Relaxed point defects in ZnSnN2 (Pmc21)

Each is one defect in a periodic cell, named by the atoms that it adds and removes. Nearby atoms may have rearranged, and its site needn't be the most stable one. Unless it was free, the lattice is the bulk crystal's, which may come from another functional.

N in place of one Sn atom (N33Sn15Zn16, charge -3), loosely relaxed in r2SCAN:
64
Lattice="-6.7495 5.8223 5.4729 -6.7495 5.8223 -5.4729 -6.7495 -5.8223 5.4729" pbc="T T T"
N -8.436 4.852 -3.374
Zn -6.756 3.885 -2.708
Sn -8.433 6.823 -2.724
N -10.627 4.118 -0.774
N -11.815 0.956 -0.659
N -6.821 3.876 -0.673
N -11.817 6.294 -0.674
N -8.455 6.747 -0.655
N -8.517 1.014 -0.629
N -1.617 1.017 -0.63
N -5.068 1.111 -0.617
N -11.817 4.867 -0.331
Zn -6.776 1.969 0.025
Zn -3.359 1.967 0.024
Zn -13.395 2.101 -0.024
Zn -10.236 2.102 -0.025
Sn -8.635 4.752 -0.021
Zn -13.454 7.628 -0.014
Zn -10.173 7.619 -0.016
N -5.064 -0.981 1.774
N -13.499 1.978 2.029
N -10.13 1.982 2.029
N -13.496 7.792 2.024
N -10.134 7.789 2.023
N -11.812 -0.951 2.096
N -8.443 -0.97 2.102
N -6.751 1.959 2.077
N -3.381 1.953 2.076
N -15.198 4.872 2.075
N -8.432 4.875 2.073
Zn -6.643 -1.881 2.647
Zn -3.484 -1.882 2.643
Sn -5.067 0.863 2.674
Sn -8.447 1.003 2.749
Zn -10.083 3.888 2.748
Zn -6.75 3.879 2.727
Zn -10.121 -1.942 2.767
Sn -11.813 1.03 2.76
Zn -13.55 3.882 2.752
Sn -15.183 6.83 2.762
Sn -11.816 6.834 2.766
Sn -8.444 6.831 2.761
N -11.818 4.817 2.852
N -6.26 -1.706 4.703
N -10.055 -1.947 4.802
N -8.422 0.93 4.82
N -11.811 0.98 4.836
N -16.921 3.767 4.799
N -13.626 3.784 4.828
N -10.004 3.789 4.825
N -6.707 3.774 4.798
Sn -11.816 4.823 5.12
Sn -8.245 -1.065 5.454
Sn -11.813 -1.026 5.459
Zn -13.538 1.906 5.505
Zn -10.089 1.913 5.504
Sn -18.562 4.807 5.492
Sn -15.243 4.814 5.495
Sn -8.386 4.818 5.492
N -11.812 -0.964 7.55
N -13.501 1.978 7.555
N -10.125 1.977 7.555
Zn -10.129 -1.952 8.199
Sn -11.813 0.999 8.217

N in place of one Sn atom (N33Sn15Zn16, charge +2, atomic moments summing to 0.7 μB), loosely relaxed in r2SCAN:
64
Lattice="-6.7495 5.8223 5.4729 -6.7495 5.8223 -5.4729 -6.7495 -5.8223 5.4729" pbc="T T T"
N -8.42 4.865 -3.395
Zn -6.747 3.904 -2.715
Sn -8.455 6.824 -2.732
N -5.054 0.924 -0.785
N -9.908 3.682 -0.817
N -11.813 0.964 -0.654
N -6.716 3.822 -0.669
N -8.441 6.776 -0.655
N -8.435 0.932 -0.614
N -1.641 1.047 -0.623
N -12 6.366 -0.485
Zn -10.145 1.927 0.012
Zn -6.718 1.9 -0.008
Zn -3.41 1.91 0.009
Zn -13.407 1.985 0.04
Sn -8.406 4.813 0.007
N -12.43 5.208 0.119
Zn -10.035 7.737 0.054
N -12.232 5.045 1.428
N -5.027 -1.024 2.009
N -10.134 1.949 2.049
N -13.509 1.972 2.046
N -13.56 7.822 2.04
N -10.121 7.78 2.043
N -11.798 -0.968 2.099
N -8.406 -1.029 2.089
N -6.729 1.915 2.079
N -3.457 1.913 2.117
N -15.259 4.859 2.101
N -8.426 4.878 2.081
Zn -13.571 3.877 2.63
Sn -11.848 6.854 2.606
Zn -10.122 -1.947 2.746
Zn -3.371 -1.944 2.709
Sn -8.441 0.943 2.712
Zn -6.716 3.853 2.728
Zn -6.669 -1.899 2.765
Sn -5.107 0.858 2.807
Sn -11.828 0.999 2.764
Zn -9.838 3.73 2.802
Sn -15.216 6.828 2.788
Sn -8.428 6.847 2.773
N -13.478 3.837 4.691
N -10.094 -1.995 4.799
N -11.821 0.966 4.834
N -8.481 0.978 4.788
N -16.892 3.79 4.804
N -6.737 3.845 4.78
N -10.087 3.876 4.762
N -6.481 -1.556 4.927
Sn -11.807 4.808 5.416
Sn -11.8 -1.007 5.489
Sn -8.481 -0.947 5.518
Zn -13.493 1.943 5.485
Zn -10.147 1.952 5.479
Zn -6.912 1.995 5.506
Sn -18.552 4.817 5.497
Sn -15.171 4.767 5.467
Sn -8.405 4.872 5.489
N -10.128 1.959 7.509
N -11.826 -0.965 7.559
N -13.501 2.014 7.567
Zn -10.184 -1.973 8.224
Sn -11.813 1.003 8.216

Zn in place of one N atom (N31Sn16Zn17, charge -1), relaxed in r2SCAN:
64
Lattice="-6.7495 5.8223 5.4729 -6.7495 5.8223 -5.4729 -6.7495 -5.8223 5.4729" pbc="T T T"
N -8.468 4.831 -3.388
Zn -6.744 3.964 -2.722
Sn -8.51 6.751 -2.699
N -10.1 3.827 -0.821
N -11.812 6.77 -0.774
N -8.428 0.968 -0.679
N -1.704 0.97 -0.679
N -6.756 3.888 -0.681
N -11.813 0.99 -0.643
N -5.068 1.092 -0.551
N -8.465 6.785 -0.632
Sn -11.812 4.784 -0.069
Zn -10.103 1.961 -0.037
Zn -6.779 1.973 0.013
Zn -3.357 1.972 0.014
Sn -8.477 4.804 -0.018
Zn -13.443 7.762 -0.013
Zn -10.18 7.759 -0.014
N -5.064 -0.975 1.92
N -13.612 1.876 2.007
N -10.013 1.875 2.008
N -13.523 7.923 2.031
N -10.101 7.925 2.03
N -8.41 -0.994 2.089
N -11.813 -0.862 2.11
N -6.77 2.001 2.053
N -3.358 1.998 2.054
N -15.192 4.871 2.065
N -8.432 4.872 2.063
Zn -11.806 4.501 2.379
Zn -6.708 -1.963 2.628
Zn -3.417 -1.959 2.628
Sn -5.065 0.985 2.629
Sn -11.814 1.145 2.73
Zn -6.71 3.898 2.744
Sn -15.146 6.861 2.726
Sn -8.48 6.862 2.726
Zn -10.134 -1.859 2.756
Sn -8.364 0.927 2.774
Sn -11.812 6.941 2.768
Zn -13.91 3.625 2.886
Zn -9.704 3.621 2.889
N -6.775 -1.994 4.652
N -10.121 -1.935 4.796
N -11.814 1.001 4.804
N -8.408 0.962 4.842
N -13.596 3.82 4.846
N -10.031 3.818 4.845
N -16.906 3.874 4.781
N -6.721 3.875 4.781
Sn -11.814 4.847 5.275
Zn -6.775 -3.862 5.435
Sn -11.814 -0.971 5.461
Sn -8.399 -1.019 5.456
Zn -13.511 1.909 5.493
Zn -10.115 1.904 5.491
Sn -15.236 4.845 5.51
Sn -8.39 4.847 5.507
Sn -18.563 4.855 5.516
N -11.811 -0.965 7.537
N -13.495 1.923 7.516
N -10.129 1.925 7.514
Zn -10.165 -1.929 8.216
Sn -11.812 0.989 8.232

Zn in place of one N atom (N31Sn16Zn17, charge +2, atomic moments summing to 0.7 μB), loosely relaxed in r2SCAN:
64
Lattice="-6.7495 5.8223 5.4729 -6.7495 5.8223 -5.4729 -6.7495 -5.8223 5.4729" pbc="T T T"
N -8.448 4.874 -3.377
Zn -6.751 3.907 -2.752
Zn -10.128 3.892 -2.711
Sn -8.494 6.853 -2.718
N -11.743 0.915 -0.745
N -1.76 0.915 -0.746
N -10.14 3.826 -0.678
N -6.751 3.807 -0.715
N -8.432 0.954 -0.619
N -5.07 0.953 -0.619
N -11.843 6.756 -0.627
N -8.444 6.773 -0.631
Zn -10.12 1.923 0.017
Zn -6.751 1.92 0.036
Zn -3.382 1.922 0.016
Sn -8.427 4.773 -0.034
Zn -10.153 7.749 -0.016
Zn -13.5 7.758 0.031
Sn -11.773 4.822 0.063
Zn -13.491 2.524 1.422
N -8.444 4.788 2.037
N -10.161 7.819 2.025
N -11.802 -0.951 2.096
N -8.427 -0.99 2.142
N -5.074 -0.989 2.141
N -10.048 1.963 2.058
N -6.749 1.966 2.07
N -3.45 1.964 2.058
N -15.204 4.876 2.148
N -11.799 4.872 2.148
N -13.5 7.804 2.067
Zn -6.75 -1.961 2.635
Sn -8.532 6.739 2.628
Zn -6.751 3.876 2.739
Zn -10.123 -1.932 2.762
Sn -11.752 1.027 2.756
Sn -8.403 0.988 2.779
Sn -5.096 0.989 2.779
Zn -16.891 3.856 2.765
Zn -10.109 3.855 2.764
Sn -15.188 6.882 2.79
Sn -11.813 6.88 2.79
Zn -13.503 4.33 3.018
Zn -6.752 -4.052 4.623
N -10.111 -1.996 4.796
N -8.408 0.933 4.846
N -11.806 0.95 4.842
N -16.878 3.836 4.805
N -10.122 3.835 4.805
N -6.751 3.842 4.791
N -13.501 3.854 4.9
N -6.75 -2.123 5.156
Sn -11.824 -1.05 5.44
Sn -8.478 -1.001 5.537
Zn -13.5 1.908 5.486
Zn -10.097 1.927 5.456
Sn -18.565 4.8 5.491
Sn -15.228 4.821 5.54
Sn -11.773 4.82 5.539
Sn -8.436 4.8 5.49
N -11.807 -1.034 7.511
N -10.09 1.999 7.497
N -13.5 1.915 7.636
Sn -11.719 0.918 8.102

Zn in place of one Sn atom (N32Sn15Zn17, charge -1, atomic moments summing to 0.8 μB), loosely relaxed in r2SCAN:
64
Lattice="-6.7495 5.8223 5.4729 -6.7495 5.8223 -5.4729 -6.7495 -5.8223 5.4729" pbc="T T T"
N -8.438 4.852 -3.395
Zn -10.15 3.895 -2.693
Zn -6.753 3.88 -2.73
Sn -8.438 6.824 -2.734
N -11.817 0.968 -0.655
N -8.457 0.971 -0.654
N -5.067 0.975 -0.682
N -1.677 0.971 -0.653
N -10.154 3.875 -0.692
N -6.753 3.857 -0.68
N -8.432 6.788 -0.657
N -11.811 6.763 -0.628
Zn -6.745 1.932 -0.008
Zn -3.388 1.931 -0.007
Zn -13.483 2.002 -0.01
Zn -10.15 1.999 -0.01
Zn -11.812 4.797 0.028
Sn -8.484 4.803 -0.002
Zn -13.473 7.715 -0.011
Zn -10.149 7.716 -0.012
N -13.504 1.973 2.045
N -10.125 1.97 2.045
N -6.743 1.958 2.048
N -3.388 1.953 2.048
N -13.503 7.796 2.044
N -10.126 7.792 2.044
N -11.813 -0.966 2.082
N -8.445 -0.97 2.079
N -5.067 -0.977 2.051
N -11.814 4.833 2.06
N -15.204 4.854 2.082
N -8.428 4.854 2.083
Zn -10.126 -1.948 2.745
Sn -11.815 1.01 2.738
Sn -8.44 1.002 2.74
Zn -13.469 3.915 2.694
Zn -10.161 3.91 2.695
Zn -6.753 3.876 2.727
Sn -15.189 6.824 2.738
Sn -11.815 6.768 2.693
Sn -8.44 6.823 2.739
Zn -6.733 -1.928 2.78
Sn -5.066 0.962 2.787
N -10.126 -1.966 4.794
N -6.724 -1.945 4.78
N -11.813 0.972 4.815
N -8.445 0.968 4.817
N -16.883 3.838 4.783
N -13.511 3.85 4.775
N -6.745 3.837 4.785
N -10.12 3.851 4.775
Sn -11.814 -1.001 5.479
Sn -8.394 -1.019 5.471
Zn -13.505 1.938 5.468
Zn -10.123 1.94 5.47
Sn -18.563 4.819 5.482
Sn -15.192 4.816 5.479
Sn -11.816 4.829 5.454
Sn -8.439 4.816 5.479
N -13.5 1.975 7.518
N -10.129 1.975 7.519
N -11.813 -0.966 7.558
Zn -10.127 -1.953 8.199
Sn -11.815 1.006 8.215

Sn in place of one N atom (N31Sn17Zn16, charge +1), loosely relaxed in r2SCAN:
64
Lattice="-6.7495 5.8223 5.4729 -6.7495 5.8223 -5.4729 -6.7495 -5.8223 5.4729" pbc="T T T"
N -8.457 4.825 -3.396
Zn -6.749 3.957 -2.726
Sn -8.512 6.735 -2.7
N -10.079 3.818 -0.832
N -11.816 6.861 -0.821
N -8.434 0.982 -0.675
N -1.697 0.984 -0.676
N -6.75 3.885 -0.687
N -11.812 0.989 -0.631
N -8.467 6.784 -0.634
N -5.063 1.069 -0.535
Sn -11.812 4.854 -0.349
Zn -10.113 1.962 -0.023
Zn -6.795 1.981 0.005
Zn -3.332 1.987 0.005
Sn -8.466 4.803 -0.023
Zn -13.465 7.781 -0.017
Zn -10.162 7.772 -0.018
N -5.065 -0.944 2.015
N -13.591 1.877 2.037
N -10.034 1.877 2.037
N -6.798 2.023 2.034
N -3.329 2.019 2.033
N -13.52 7.902 2.033
N -10.107 7.899 2.033
N -8.418 -1 2.082
N -11.811 -0.92 2.088
N -15.156 4.877 2.065
N -8.469 4.877 2.062
Sn -11.812 4.46 2.23
Zn -6.744 -1.984 2.616
Zn -3.381 -1.978 2.615
Sn -5.065 1.069 2.587
Zn -10.126 -1.87 2.75
Sn -11.813 1.049 2.738
Zn -6.713 3.911 2.741
Sn -15.16 6.866 2.735
Sn -8.467 6.865 2.734
Sn -8.362 0.913 2.772
Sn -11.814 7.035 2.827
Zn -14.042 3.562 2.983
Zn -9.582 3.562 2.98
N -6.796 -2.006 4.642
N -10.125 -1.933 4.788
N -11.814 0.992 4.805
N -8.408 0.965 4.839
N -16.883 3.876 4.774
N -6.742 3.883 4.773
N -13.569 3.832 4.885
N -10.059 3.835 4.881
Zn -6.764 -3.864 5.45
Sn -11.814 4.851 5.4
Sn -11.813 -0.976 5.471
Sn -8.408 -1.017 5.451
Zn -13.506 1.891 5.494
Zn -10.122 1.894 5.491
Sn -18.56 4.842 5.492
Sn -15.235 4.867 5.51
Sn -8.393 4.869 5.506
N -11.811 -0.965 7.547
N -13.493 1.915 7.509
N -10.132 1.921 7.507
Zn -10.162 -1.918 8.215
Sn -11.811 0.993 8.243

Sn in place of one N atom (N31Sn17Zn16, charge +3), loosely relaxed in r2SCAN:
64
Lattice="-6.7495 5.8223 5.4729 -6.7495 5.8223 -5.4729 -6.7495 -5.8223 5.4729" pbc="T T T"
N -8.324 4.92 -3.37
Zn -6.7 3.856 -2.717
Sn -8.45 6.857 -2.707
N -10.001 3.81 -0.87
N -11.815 6.832 -0.769
N -8.444 0.986 -0.66
N -1.685 0.986 -0.661
N -6.73 3.866 -0.692
Sn -11.812 4.782 -0.7
N -8.445 6.815 -0.651
N -11.812 0.991 -0.637
N -5.065 0.995 -0.534
Zn -10.116 1.96 -0.069
Zn -6.79 1.971 -0.019
Zn -3.342 1.97 -0.021
Sn -8.425 4.828 -0.047
Zn -13.475 7.753 0.002
Zn -10.155 7.753 0.003
Sn -11.811 3.885 1.85
N -11.815 -0.983 2.048
N -6.807 2.042 2.013
N -3.319 2.041 2.011
N -15.212 4.893 2.041
N -8.412 4.893 2.042
N -8.549 -0.904 2.105
N -13.405 2.104 2.071
N -10.223 2.105 2.07
N -13.459 7.761 2.056
N -10.168 7.762 2.057
N -5.062 -0.919 2.171
Zn -6.873 -1.95 2.586
Zn -3.248 -1.947 2.584
Sn -5.063 1.148 2.621
Zn -6.709 3.93 2.741
Sn -15.184 6.857 2.742
Sn -8.444 6.857 2.742
Zn -10.18 -1.962 2.754
Sn -11.814 0.906 2.803
Sn -8.427 1.034 2.765
Sn -11.813 6.788 2.855
Zn -14.056 3.791 3.097
Zn -9.567 3.789 3.098
N -6.872 -2.016 4.605
N -10.146 -1.956 4.779
N -11.813 0.962 4.843
N -8.433 0.99 4.82
N -16.876 3.846 4.778
N -6.75 3.846 4.778
N -13.55 3.859 4.958
N -10.076 3.86 4.958
Zn -6.76 -3.868 5.406
Sn -8.45 -0.997 5.425
Sn -18.562 4.827 5.446
Sn -11.812 -1.011 5.515
Zn -13.501 1.895 5.504
Zn -10.126 1.895 5.502
Sn -11.813 4.834 5.538
Sn -15.27 4.884 5.536
Sn -8.356 4.884 5.535
N -13.504 1.959 7.508
N -10.121 1.962 7.506
N -11.811 -0.936 7.58
Zn -10.163 -1.893 8.214
Sn -11.812 1.036 8.23

Sn in place of one N atom (N31Sn17Zn16, charge +5), loosely relaxed in r2SCAN:
64
Lattice="-6.7495 5.8223 5.4729 -6.7495 5.8223 -5.4729 -6.7495 -5.8223 5.4729" pbc="T T T"
N -8.376 4.886 -3.371
Zn -6.732 3.889 -2.701
Sn -8.445 6.829 -2.696
Sn -11.821 4.908 -1.215
N -11.816 6.908 -0.877
N -1.668 1.002 -0.651
N -6.79 3.879 -0.684
N -11.813 0.937 -0.625
N -8.459 1.005 -0.65
N -5.062 1.013 -0.627
N -8.466 6.773 -0.636
N -10.345 3.896 -0.219
Zn -10.141 1.864 -0.019
Zn -6.817 1.984 -0.046
Zn -3.306 1.984 -0.047
Zn -10.144 7.748 -0.033
Sn -8.47 4.823 0.065
Sn -11.808 3.922 1.469
N -6.867 2.079 1.971
N -3.258 2.077 1.97
N -13.491 7.79 2.019
N -10.134 7.789 2.02
N -11.813 -1.007 2.098
N -8.502 -0.938 2.1
N -5.065 -0.842 2.131
N -13.422 2.017 2.108
N -10.205 2.018 2.106
N -15.195 4.893 2.137
N -8.433 4.892 2.133
Zn -6.863 -1.983 2.261
Zn -3.265 -1.979 2.284
Sn -5.063 1.374 2.529
Zn -10.145 -1.934 2.773
Sn -11.813 0.899 2.844
Sn -8.429 1.005 2.773
Zn -16.884 3.953 2.767
Zn -6.74 3.957 2.764
Sn -15.177 6.856 2.763
Sn -11.813 6.934 2.773
Sn -8.448 6.853 2.762
Zn -13.949 3.732 3.062
Zn -9.672 3.731 3.066
N -10.084 -1.944 4.79
N -8.411 0.948 4.835
N -16.88 3.839 4.79
N -6.747 3.841 4.789
N -11.811 0.942 4.886
N -13.545 3.848 4.974
N -10.081 3.848 4.972
N -6.531 -1.929 5.265
Zn -6.738 1.929 5.438
Sn -11.813 4.856 5.424
Zn -6.737 -3.962 5.458
Sn -11.812 -1.037 5.512
Sn -8.405 -1 5.541
Zn -13.503 1.85 5.503
Zn -10.121 1.852 5.503
Sn -18.563 4.785 5.499
Sn -15.28 4.886 5.5
Sn -8.347 4.885 5.504
N -13.488 1.936 7.549
N -10.136 1.941 7.549
N -11.811 -0.981 7.577
Sn -11.811 0.97 8.253

Sn in place of one N atom (N31Sn17Zn16, charge -1), loosely relaxed in r2SCAN:
64
Lattice="-6.7495 5.8223 5.4729 -6.7495 5.8223 -5.4729 -6.7495 -5.8223 5.4729" pbc="T T T"
N -8.528 4.727 -3.367
Zn -6.75 3.922 -2.756
Sn -8.607 6.68 -2.613
N -11.756 0.909 -0.81
N -1.749 0.908 -0.811
N -10.18 3.814 -0.654
N -6.75 3.815 -0.71
N -8.446 1.001 -0.636
N -5.056 1.001 -0.636
N -11.829 6.797 -0.63
N -8.493 6.703 -0.527
Zn -10.181 1.902 0.039
Zn -6.751 1.921 0.023
Zn -3.322 1.903 0.039
Sn -8.454 4.713 0.025
Sn -11.84 4.832 0.045
Zn -13.5 7.767 0.034
Zn -10.155 7.768 0.004
Sn -13.498 2.259 1.768
N -10.094 7.833 2.023
N -11.722 -1.095 2.105
N -8.434 -0.954 2.081
N -5.067 -0.954 2.08
N -10.026 1.926 2.079
N -3.473 1.926 2.08
N -6.749 1.976 2.055
N -8.434 4.746 2.08
N -15.267 5.01 2.114
N -11.733 5.011 2.114
N -13.5 7.823 2.067
Zn -6.75 -1.931 2.618
Sn -8.474 6.734 2.605
Zn -10.032 -1.969 2.776
Zn -3.468 -1.97 2.776
Sn -8.379 0.989 2.78
Sn -5.12 0.988 2.78
Zn -16.845 3.839 2.753
Zn -10.156 3.839 2.751
Zn -6.751 3.858 2.786
Sn -15.221 6.949 2.773
Sn -11.778 6.949 2.772
Sn -11.642 0.858 2.86
Zn -13.501 4.334 2.925
N -6.751 -1.847 4.63
N -10.071 -2.008 4.819
N -8.42 0.975 4.843
N -16.873 3.849 4.788
N -10.127 3.848 4.787
N -6.751 3.856 4.825
Zn -6.755 -3.907 4.869
N -11.757 0.88 4.947
N -13.5 3.908 4.89
Zn -13.499 1.912 5.401
Sn -11.796 -1.11 5.5
Sn -8.41 -0.99 5.518
Zn -10.095 1.945 5.477
Sn -18.557 4.833 5.499
Sn -8.444 4.832 5.498
Sn -15.223 4.854 5.498
Sn -11.777 4.854 5.497
N -13.5 1.922 7.516
N -10.155 2.01 7.495
N -11.816 -1.076 7.555
Sn -11.776 0.913 8.079

Sn in place of one N atom (N31Sn17Zn16, charge +2, atomic moments summing to 0.7 μB), loosely relaxed in r2SCAN:
64
Lattice="-6.7495 5.8223 5.4729 -6.7495 5.8223 -5.4729 -6.7495 -5.8223 5.4729" pbc="T T T"
N -8.429 4.844 -3.397
Zn -6.749 3.949 -2.727
Sn -8.49 6.761 -2.704
N -10.06 3.805 -0.845
N -11.816 6.833 -0.793
N -8.434 0.98 -0.67
N -1.693 0.98 -0.67
N -6.746 3.877 -0.693
N -11.81 0.982 -0.637
N -8.46 6.788 -0.639
N -5.062 1.069 -0.496
Sn -11.813 4.805 -0.411
Zn -10.118 1.956 -0.031
Zn -6.81 1.985 0.022
Zn -3.314 1.987 0.023
Sn -8.459 4.806 -0.034
Zn -13.468 7.766 -0.024
Zn -10.161 7.76 -0.025
N -5.067 -0.948 2.044
N -13.544 1.932 2.041
N -10.08 1.933 2.04
N -6.795 2.019 2.042
N -3.33 2.014 2.043
N -13.511 7.868 2.034
N -10.117 7.862 2.033
N -8.451 -0.979 2.078
N -11.811 -0.945 2.075
N -15.171 4.879 2.055
N -8.455 4.878 2.054
Sn -11.813 4.479 2.173
Zn -6.773 -1.975 2.608
Zn -3.36 -1.973 2.606
Sn -5.064 1.069 2.608
Zn -10.127 -1.88 2.747
Sn -11.812 1.008 2.745
Zn -6.706 3.91 2.741
Sn -15.174 6.86 2.739
Sn -8.453 6.858 2.739
Sn -8.384 0.939 2.768
Sn -11.815 7.111 2.911
Zn -14.054 3.599 2.99
Zn -9.571 3.598 2.99
N -6.815 -2.022 4.63
N -10.128 -1.946 4.781
N -11.812 0.981 4.806
N -8.417 0.967 4.833
N -16.88 3.861 4.773
N -6.744 3.865 4.772
N -13.555 3.835 4.879
N -10.072 3.839 4.877
Zn -6.756 -3.873 5.442
Sn -8.416 -1.016 5.439
Sn -11.815 4.849 5.436
Sn -11.812 -0.988 5.477
Zn -13.501 1.887 5.491
Zn -10.125 1.89 5.488
Sn -18.561 4.832 5.476
Sn -15.24 4.864 5.505
Sn -8.387 4.865 5.504
N -13.496 1.926 7.502
N -10.13 1.929 7.499
N -11.81 -0.959 7.551
Zn -10.168 -1.919 8.215
Sn -11.812 1.003 8.236

Sn in place of one N atom (N31Sn17Zn16, charge +4, atomic moments summing to 0.7 μB), loosely relaxed in r2SCAN:
64
Lattice="-6.7495 5.8223 5.4729 -6.7495 5.8223 -5.4729 -6.7495 -5.8223 5.4729" pbc="T T T"
N -8.41 4.86 -3.376
Zn -6.73 3.894 -2.7
Sn -8.475 6.791 -2.686
Sn -11.815 4.926 -1.214
N -11.814 6.93 -0.898
N -8.463 1.01 -0.651
N -6.794 3.89 -0.675
N -11.812 0.949 -0.613
N -5.061 1.025 -0.641
N -1.665 1.011 -0.649
N -8.478 6.771 -0.622
N -10.342 3.912 -0.22
Zn -6.804 1.982 -0.064
Zn -3.321 1.988 -0.062
Zn -13.487 1.872 0.021
Zn -10.138 1.877 0.019
Zn -10.148 7.762 -0.014
Sn -8.472 4.826 0.08
Sn -11.813 4.026 1.486
N -6.87 2.081 1.966
N -3.256 2.079 1.967
N -13.5 7.834 2.031
N -10.126 7.834 2.032
N -11.815 -0.984 2.106
N -8.469 -0.963 2.099
N -5.066 -0.844 2.12
N -13.497 1.944 2.121
N -10.127 1.947 2.119
N -15.18 4.891 2.149
N -8.444 4.893 2.147
Zn -6.839 -2.005 2.276
Zn -3.29 -2.001 2.28
Sn -5.064 1.377 2.501
Sn -11.813 6.855 2.699
Zn -10.15 -1.928 2.774
Sn -11.811 0.935 2.826
Sn -8.401 0.969 2.785
Zn -16.877 3.95 2.77
Zn -6.746 3.955 2.768
Sn -15.161 6.865 2.762
Sn -8.466 6.865 2.763
Zn -13.945 3.678 3.042
Zn -9.678 3.681 3.042
N -10.083 -1.928 4.798
N -8.399 0.948 4.848
N -16.879 3.852 4.793
N -6.747 3.854 4.792
N -11.811 0.953 4.876
N -13.542 3.845 4.957
N -10.084 3.846 4.955
N -6.536 -1.914 5.253
Sn -11.813 4.872 5.399
Sn -11.813 -1.024 5.506
Zn -13.505 1.851 5.499
Zn -10.118 1.854 5.498
Zn -6.732 1.941 5.458
Sn -18.563 4.795 5.512
Sn -15.268 4.889 5.5
Sn -8.358 4.89 5.499
Sn -8.404 -0.996 5.554
N -13.484 1.915 7.546
N -10.141 1.919 7.546
N -11.81 -0.988 7.576
Sn -11.811 0.958 8.266

Sn in place of one Zn atom (N32Sn17Zn15, charge +2), loosely relaxed in r2SCAN:
64
Lattice="-6.7495 5.8223 5.4729 -6.7495 5.8223 -5.4729 -6.7495 -5.8223 5.4729" pbc="T T T"
N -8.437 4.854 -3.388
Zn -6.75 3.883 -2.738
Sn -8.479 6.798 -2.691
N -11.807 0.954 -0.679
N -8.441 0.963 -0.658
N -5.059 0.963 -0.659
N -1.693 0.954 -0.679
N -10.132 3.846 -0.693
N -6.75 3.837 -0.7
N -11.816 6.813 -0.675
N -8.434 6.782 -0.633
Zn -10.077 1.948 0.006
Zn -6.75 1.929 -0.009
Zn -3.424 1.948 0.006
Sn -8.428 4.795 0
Sn -11.765 4.881 0.014
Zn -10.127 7.769 -0.008
N -10.134 1.973 2.042
N -6.75 1.985 2.034
N -3.366 1.972 2.042
N -13.5 7.803 2.038
N -10.137 7.8 2.041
N -11.812 -0.969 2.085
N -8.437 -0.961 2.08
N -5.063 -0.962 2.08
N -13.5 1.956 2.055
N -8.443 4.839 2.076
N -15.181 4.861 2.077
N -11.817 4.861 2.077
Zn -10.11 -1.938 2.734
Zn -6.75 -1.911 2.682
Zn -3.39 -1.938 2.734
Sn -8.429 1.014 2.723
Sn -5.071 1.014 2.723
Zn -10.137 3.885 2.727
Zn -6.75 3.886 2.73
Sn -15.176 6.836 2.745
Sn -11.824 6.836 2.745
Sn -8.46 6.808 2.669
Sn -11.77 0.976 2.782
Zn -13.499 3.929 2.754
N -10.117 -1.976 4.78
N -6.75 -1.939 4.792
N -11.816 0.959 4.84
N -8.433 0.991 4.798
N -13.499 3.841 4.782
N -16.865 3.856 4.772
N -10.134 3.856 4.772
N -6.75 3.86 4.777
Sn -6.75 -3.885 5.45
Sn -11.821 -1.028 5.473
Sn -8.485 -0.942 5.487
Zn -13.5 1.94 5.478
Zn -10.123 1.947 5.464
Zn -6.75 1.938 5.469
Sn -18.549 4.762 5.494
Sn -15.182 4.821 5.479
Sn -11.817 4.821 5.479
Sn -8.45 4.762 5.494
N -11.807 -0.984 7.549
N -10.112 1.977 7.514
N -13.499 1.974 7.558
Sn -11.789 0.985 8.142
Zn -10.113 -1.938 8.201
